Relaxed structures from a DFT study of a Ge dangling bond (backed by two Si and one Ge) near the interface of SiO2 on relaxed Si0.5Ge0.5(001)

They can include metastable forms and reference structures, such as a clean host or a free molecule. Learned potentials proposed many of the starting structures, and made any amorphous part.

A reaction's end (Ge47H5O72Si89, charge +1), relaxed in HSE06:
213
Lattice="11.1006 0 0 0 11.1006 0 0.0499 0.6202 30.3851" pbc="T T T"
O 10.436 5.559 0.164
O 10.949 0.362 0.357
O 5.376 9.186 0.431
Ge 6.648 1.159 0.531
Ge 1.689 7.326 0.501
O 3.545 10.958 0.472
Si 4.702 4.795 0.729
Si 0.962 1.472 0.796
Si 6.621 6.303 0.766
Si 9.93 10.271 0.829
Si 9.522 4.458 0.927
Si 5.857 8.307 1.727
Si 2.711 0.333 1.829
Ge 5.637 2.933 1.924
Si 2.856 5.748 1.898
Ge 0.115 8.57 1.945
Si 8.234 0.164 2.059
Ge 10.986 3.043 2.112
Si 8.198 5.654 2.347
Ge 4.235 7.195 3.241
Ge 4.128 1.602 3.297
Si 1.463 4.389 3.317
Si 6.984 9.746 3.312
Si 1.538 9.909 3.31
Ge 9.735 7.186 3.363
Ge 9.6 1.58 3.461
Si 6.936 4.168 3.56
Ge 5.533 11.187 4.642
Ge 0.04 0.134 4.698
Si 2.792 3.005 4.714
Ge 0.037 5.723 4.722
Ge 5.513 5.687 4.738
Si 2.864 8.547 4.705
Si 8.375 8.535 4.775
Si 8.332 2.927 4.931
Ge 1.437 1.574 6.093
Si 4.117 4.347 6.144
Ge 1.467 7.136 6.092
Ge 6.998 7.084 6.106
Si 4.166 9.893 6.121
Si 9.731 9.897 6.135
Ge 6.935 1.462 6.153
Si 9.739 4.358 6.158
Si 2.795 0.154 7.487
Ge 0.046 2.981 7.513
Ge 5.553 2.962 7.499
Si 2.77 5.705 7.513
Si 8.351 5.696 7.517
Ge 0.044 8.533 7.508
Ge 5.592 8.533 7.487
Si 8.35 11.215 7.526
Ge 4.141 1.56 8.9
Ge 9.712 1.556 8.882
Si 1.433 4.344 8.907
Si 6.992 4.321 8.885
Ge 4.158 7.118 8.868
Ge 9.702 7.117 8.895
Si 1.45 9.902 8.895
Si 6.991 9.875 8.905
Si 2.799 2.99 10.276
Si 8.365 2.97 10.263
Ge 5.567 5.695 10.252
Ge 11.102 5.68 10.28
Si 2.812 8.532 10.262
Si 8.33 8.523 10.28
Ge 0.03 11.252 10.289
Ge 5.586 11.257 10.283
Si 4.157 4.345 11.65
Ge 1.439 7.103 11.634
Si 4.175 9.884 11.65
Si 9.691 9.882 11.64
Ge 1.45 1.596 11.681
Ge 7.018 1.585 11.679
Si 9.695 4.315 11.674
Ge 6.964 7.11 11.667
Ge 5.615 3.059 13.044
Si 2.791 5.686 13.031
Si 8.315 5.671 13.022
Ge 11.073 8.485 12.987
Si 2.829 11.254 13.013
Ge 0.034 3.006 13.094
Ge 5.541 8.519 13.075
Si 8.376 11.246 13.053
Si 1.4 9.877 14.277
Ge 4.277 1.542 14.384
Ge 9.705 7.008 14.401
Si 7.029 9.855 14.409
Ge 9.692 1.605 14.469
Si 1.427 4.404 14.493
Si 6.948 4.449 14.507
Ge 4.079 7.097 14.458
Si 2.999 3.095 15.689
Si 2.609 8.495 15.734
Si 8.316 3.043 15.818
Si 8.379 8.462 15.754
Ge 0.025 11.18 15.751
Ge 5.729 11.261 15.816
Ge 5.548 5.869 15.944
Ge 0.033 5.748 15.963
H 2.141 2.146 16.696
Ge 3.823 10.168 16.882
Si 10.165 9.382 16.965
Si 1.916 0.511 17.126
Si 0.814 7.744 17.111
Si 7.134 1.578 17.185
Ge 9.831 4.146 17.331
Si 4.276 4.318 17.263
Si 6.979 7.323 17.266
H 10.821 3.065 17.788
O 8.345 0.933 18.105
O 7.671 6.192 18.191
O 3.254 5.07 18.335
O 6.397 8.453 18.308
H 4.002 9.8 18.347
Si 5.46 2.619 18.422
O 9.779 9.855 18.493
O 4.266 1.536 18.749
O 1.808 0.623 18.756
O 1.021 7.638 18.754
Si 8.795 5.434 19.065
Si 8.897 10.999 19.223
O 2.194 2.976 19.535
O 0.869 5.172 19.511
Si 2.881 1.534 19.585
Si 2.347 4.559 19.586
O 9.82 6.561 19.633
O 6.062 3.085 19.845
Si 0.319 6.659 19.841
Si 6.548 9.073 19.802
O 7.578 10.31 19.858
O 9.836 0.66 20.312
O 8.059 4.71 20.313
O 5.091 9.586 20.311
Si 6.629 4.189 20.869
O 5.541 5.379 20.922
O 7.051 7.945 20.858
O 2.981 4.953 21.001
O 3.192 1.08 21.08
O 3.85 7.404 21.092
O 0.671 7.096 21.342
Si 4.156 5.889 21.567
Si 4.296 8.89 21.553
Si 10.422 11.405 21.794
O 3.018 9.752 21.996
O 9.957 9.884 22.022
O 0.929 11.444 22.006
Si 2.519 11.278 22.241
O 6.814 3.459 22.277
Si 6.82 7.95 22.468
O 5.398 8.701 22.741
O 9.756 1.271 22.884
Si 0.512 6.87 22.934
O 6.826 6.451 23.042
O 4.139 5.777 23.172
O 7.986 8.715 23.223
O 10.994 5.426 23.287
Si 9.527 9.097 23.353
O 10.564 7.907 23.549
O 3.048 0.636 23.69
O 1.927 7.054 23.67
Si 6.501 3.039 23.804
O 5.113 2.24 23.921
Si 9.232 1.955 24.247
O 9.759 3.451 24.241
O 7.624 1.99 24.279
Si 3.18 6.319 24.365
Si 10.075 4.975 24.541
Si 7.126 5.908 24.543
O 6.509 4.412 24.676
O 8.723 5.84 24.691
O 9.569 9.988 24.658
Si 4.007 1.409 24.75
O 2.741 5.059 25.25
O 3.943 7.391 25.288
O 3.097 2.483 25.521
O 9.753 1.235 25.593
O 6.508 6.966 25.605
O 10.871 5.121 25.926
Si 10.121 10.797 25.898
O 4.674 11.521 25.855
O 0.625 10.621 26.029
Si 3.146 3.895 26.281
Si 5.172 7.568 26.326
O 5.234 9.125 26.766
O 4.58 4.169 26.966
Si 4.48 10.519 27.127
O 9.443 10.216 27.245
O 2.889 10.288 27.313
Si 1.415 10.899 27.418
O 2.12 3.855 27.497
Si 10.598 5.035 27.507
O 1.343 1.377 27.683
O 4.946 6.683 27.658
O 9.097 5.547 27.846
O 10.783 3.509 28.055
Si 5.142 5.141 28.122
O 0.563 6.029 28.224
Si 1.153 2.85 28.278
O 6.689 4.708 28.282
Si 10.142 9.684 28.601
O 0.601 10.158 28.604
O 4.999 11.125 28.554
O 10.201 8.09 28.766
Si 7.963 5.392 28.983
Si 0.158 7.039 29.422
O 4.401 4.992 29.552
H 7.423 2.299 29.682
O 7.435 6.787 29.664
O 1.56 2.823 29.833
O 9.322 10.309 29.837
O 8.576 4.442 30.162
Si 5.05 11.254 30.191
H 2.772 8.942 30.366

A reaction's end (Ge47H5O72Si89, charge +1), relaxed in HSE06:
213
Lattice="11.1006 0 0 0 11.1006 0 0.0499 0.6202 30.3851" pbc="T T T"
O 10.442 5.549 0.156
O 10.953 0.359 0.356
O 5.378 9.184 0.429
Ge 6.652 1.156 0.532
Ge 1.692 7.32 0.501
O 3.547 10.957 0.469
Si 4.705 4.792 0.729
Si 0.964 1.471 0.801
Si 6.623 6.3 0.767
Si 9.933 10.27 0.826
Si 9.526 4.453 0.925
Si 5.859 8.304 1.725
Si 2.715 0.33 1.829
Ge 5.639 2.929 1.924
Si 2.859 5.743 1.899
Ge 0.116 8.566 1.943
Si 8.237 0.16 2.06
Ge 10.987 3.039 2.117
Si 8.202 5.65 2.345
Ge 4.239 7.19 3.24
Ge 4.132 1.597 3.298
Si 1.467 4.383 3.32
Si 6.987 9.74 3.312
Si 1.541 9.904 3.309
Ge 9.739 7.181 3.363
Ge 9.603 1.574 3.464
Si 6.941 4.164 3.56
Ge 5.537 11.181 4.644
Ge 0.044 0.128 4.699
Si 2.796 2.997 4.717
Ge 0.041 5.718 4.724
Ge 5.517 5.681 4.738
Si 2.867 8.541 4.704
Si 8.378 8.528 4.776
Si 8.334 2.921 4.932
Ge 1.441 1.564 6.096
Si 4.122 4.34 6.145
Ge 1.472 7.129 6.094
Ge 7.002 7.077 6.107
Si 4.169 9.886 6.122
Si 9.736 9.89 6.135
Ge 6.939 1.456 6.155
Si 9.742 4.351 6.159
Ge 0.05 2.973 7.514
Ge 5.556 2.954 7.502
Si 2.775 5.698 7.515
Si 8.354 5.688 7.519
Ge 0.05 8.527 7.51
Ge 5.594 8.525 7.488
Si 2.799 11.243 7.493
Si 8.356 11.208 7.528
Ge 9.72 1.547 8.886
Ge 4.144 1.552 8.902
Si 1.439 4.335 8.908
Si 6.995 4.311 8.888
Ge 4.162 7.111 8.872
Ge 9.709 7.109 8.895
Si 1.458 9.887 8.904
Si 6.995 9.868 8.903
Si 2.803 2.982 10.28
Si 8.368 2.959 10.265
Ge 5.569 5.685 10.257
Ge 11.109 5.673 10.281
Si 2.816 8.514 10.279
Si 8.334 8.515 10.276
Ge 0.043 11.246 10.293
Ge 5.59 11.246 10.283
Si 9.694 9.873 11.634
Ge 1.466 1.584 11.691
Ge 7.017 1.577 11.679
Si 4.157 4.34 11.658
Si 9.704 4.305 11.67
Ge 1.448 7.071 11.655
Ge 6.969 7.103 11.665
Si 4.182 9.876 11.655
Ge 5.604 3.038 13.044
Si 8.325 5.662 13.017
Ge 11.092 8.488 12.981
Si 8.374 11.234 13.044
Si 2.86 11.257 13.029
Ge 0.04 3.003 13.093
Si 2.786 5.647 13.072
Ge 5.546 8.505 13.077
Si 1.409 9.882 14.27
Ge 4.271 1.574 14.421
Ge 9.737 1.556 14.447
Ge 9.7 7.019 14.391
Si 7.037 9.845 14.403
Si 1.478 4.292 14.543
Si 6.932 4.46 14.49
Ge 4.079 7.09 14.464
Si 2.635 8.524 15.729
Si 8.274 2.963 15.75
Si 8.39 8.475 15.765
Ge 0.102 11.212 15.773
Ge 5.726 11.234 15.808
Si 2.844 2.86 15.891
Ge 0.125 5.79 15.921
Ge 5.518 5.84 15.959
Ge 3.767 10.25 16.87
Si 2.037 0.841 16.97
Si 10.188 9.421 16.958
Si 0.845 7.791 17.113
Si 7.123 1.545 17.184
Si 4.227 4.259 17.24
Ge 9.611 4.399 17.161
Si 6.942 7.345 17.252
H 10.695 2.655 17.761
O 8.378 0.955 18.095
O 7.666 6.224 18.194
H 10.966 3.139 18.294
O 3.274 5.069 18.349
O 6.371 8.459 18.315
H 3.95 9.873 18.334
Si 5.486 2.639 18.42
O 9.783 9.856 18.496
O 1.831 0.749 18.627
O 4.315 1.569 18.83
O 1.05 7.657 18.755
Si 8.764 5.52 19.131
Si 8.903 11.005 19.215
O 0.858 5.179 19.474
Si 2.876 1.557 19.566
O 2.198 3.01 19.597
Si 2.354 4.588 19.593
O 9.838 6.612 19.632
O 6.179 3.126 19.797
Si 0.344 6.678 19.832
Si 6.533 9.097 19.8
O 7.569 10.331 19.835
O 9.836 0.67 20.309
O 5.087 9.619 20.325
O 8.074 4.796 20.387
Si 6.637 4.208 20.885
O 5.516 5.365 20.926
O 7.048 7.974 20.861
O 2.941 5.02 21.017
O 3.134 1.052 21.057
O 3.872 7.428 21.094
O 0.694 7.086 21.339
Si 4.148 5.913 21.578
Si 4.296 8.915 21.563
Si 10.397 11.402 21.798
O 3.003 9.748 22.015
O 9.918 9.881 22.004
O 0.896 11.428 22.043
Si 2.492 11.273 22.244
O 6.809 3.455 22.28
Si 6.813 7.968 22.473
O 5.398 8.727 22.752
O 9.715 1.266 22.879
Si 0.515 6.865 22.931
O 6.816 6.461 23.029
O 4.138 5.796 23.182
O 7.977 8.717 23.247
O 10.994 5.422 23.281
Si 9.521 9.096 23.347
O 10.555 7.902 23.522
O 3.038 0.649 23.683
O 1.92 7.059 23.682
Si 6.489 3.046 23.811
O 5.101 2.249 23.919
Si 9.216 1.956 24.25
O 9.754 3.448 24.23
O 7.609 2.001 24.299
Si 3.175 6.328 24.377
Si 10.07 4.973 24.533
Si 7.119 5.918 24.533
O 9.598 9.989 24.647
Si 3.996 1.413 24.748
O 6.495 4.426 24.67
O 8.717 5.839 24.673
O 2.738 5.062 25.254
O 3.936 7.399 25.301
O 3.09 2.487 25.525
O 9.747 1.234 25.591
O 6.506 6.978 25.594
O 4.667 11.524 25.85
O 10.862 5.118 25.919
Si 10.13 10.799 25.895
O 0.634 10.637 26.03
Si 3.145 3.898 26.285
Si 5.175 7.575 26.328
O 5.239 9.132 26.766
O 4.582 4.174 26.963
Si 4.482 10.525 27.127
O 9.45 10.209 27.237
O 2.892 10.29 27.317
Si 1.42 10.903 27.424
O 2.124 3.86 27.504
Si 10.596 5.036 27.503
O 1.351 1.38 27.695
O 4.959 6.685 27.659
O 9.095 5.545 27.843
O 10.785 3.51 28.052
Si 5.146 5.142 28.122
O 0.562 6.033 28.212
Si 1.156 2.855 28.285
O 6.692 4.703 28.281
Si 10.144 9.682 28.598
O 0.603 10.156 28.601
O 5.004 11.131 28.552
O 10.201 8.089 28.768
Si 7.965 5.388 28.983
Si 0.161 7.036 29.419
O 4.403 4.993 29.55
H 7.428 2.294 29.683
O 7.437 6.782 29.663
O 1.558 2.832 29.84
O 9.324 10.313 29.831
O 8.58 4.437 30.16
Si 5.054 11.254 30.191
H 2.775 8.936 30.365
